Relaxed structures: F-43m InSb(110) on F-43m YPtSb(110)

1 cell of InSb(110) on 1 of YPtSb(110), with [1-10] along [1-10]; the film is strained by +0.6% and +0.6% in the plane and −0.4% along its normal. The learned potential PET-MAD placed the film on the substrate, for up to three pairs of terminations. DFT then relaxed up to 6 Å on each side of the interface, with the rest of the substrate held and the rest of the film rigid, and the same atoms of each slab alone.

The interface (10 In, 10 Pt, 20 Sb and 10 Y atoms), relaxed in r2SCAN+rVV10:
50
Lattice="4.6425 0 0 0 6.5655 0 0 0 57.6" pbc="T T F"
Sb 2.32 6.561 6.658
Y 2.323 3.272 6.759
Pt 0.002 4.957 6.954
Y 0 0.022 9.083
Pt 2.319 1.679 9.063
Sb 4.642 3.266 9.088
Sb 2.321 0 11.4
Y 2.321 3.283 11.4
Pt 0 4.924 11.4
Y 0 0 13.722
Pt 2.321 1.641 13.722
Sb 0 3.283 13.722
Sb 2.321 0 16.043
Y 2.321 3.283 16.043
Pt 0 4.924 16.043
Y 0 0 18.364
Pt 2.321 1.641 18.364
Sb 0 3.283 18.364
Sb 2.321 0 20.685
Y 2.321 3.283 20.685
Pt 0 4.924 20.685
Y 0 0 23.007
Pt 2.321 1.641 23.007
Sb 0 3.283 23.007
Y 2.321 3.287 25.337
Pt 4.642 4.936 25.322
Sb 2.32 6.561 25.315
Pt 2.32 1.587 27.563
Sb 4.641 3.201 27.638
Y 4.641 6.536 27.632
Sb 2.319 0.01 29.882
In 4.64 4.691 30.128
In 2.317 1.462 32.292
Sb 4.638 3.094 32.394
In 4.639 4.806 34.642
Sb 2.316 6.438 34.643
In 2.318 1.523 36.941
Sb 4.637 3.155 36.941
In 4.639 4.806 39.24
Sb 2.316 6.438 39.24
In 2.318 1.523 41.539
Sb 4.637 3.155 41.539
In 4.639 4.806 43.838
Sb 2.316 6.438 43.838
In 2.318 1.523 46.136
Sb 4.637 3.155 46.137
Sb 2.321 6.39 48.405
In 0.002 4.755 48.493
In 2.312 1.997 50.161
Sb 4.634 3.353 50.979

The strained slab of F-43m InSb(110) alone (10 In and 10 Sb atoms), relaxed in r2SCAN+rVV10:
20
Lattice="4.6425 0 0 0 6.5655 0 0 0 34.56" pbc="T T F"
Sb 2.306 0.064 6.673
In 4.627 5.265 7.497
In 2.308 1.449 9.16
Sb 4.629 3.092 9.265
In 4.628 4.797 11.532
Sb 2.305 6.428 11.533
In 2.306 1.514 13.831
Sb 4.626 3.146 13.832
In 4.628 4.797 16.13
Sb 2.305 6.428 16.13
In 2.306 1.514 18.429
Sb 4.626 3.146 18.429
In 4.628 4.797 20.728
Sb 2.305 6.428 20.728
In 2.306 1.514 23.026
Sb 4.626 3.146 23.027
Sb 2.31 6.38 25.295
In 4.633 4.746 25.383
In 2.301 1.988 27.051
Sb 4.622 3.343 27.869
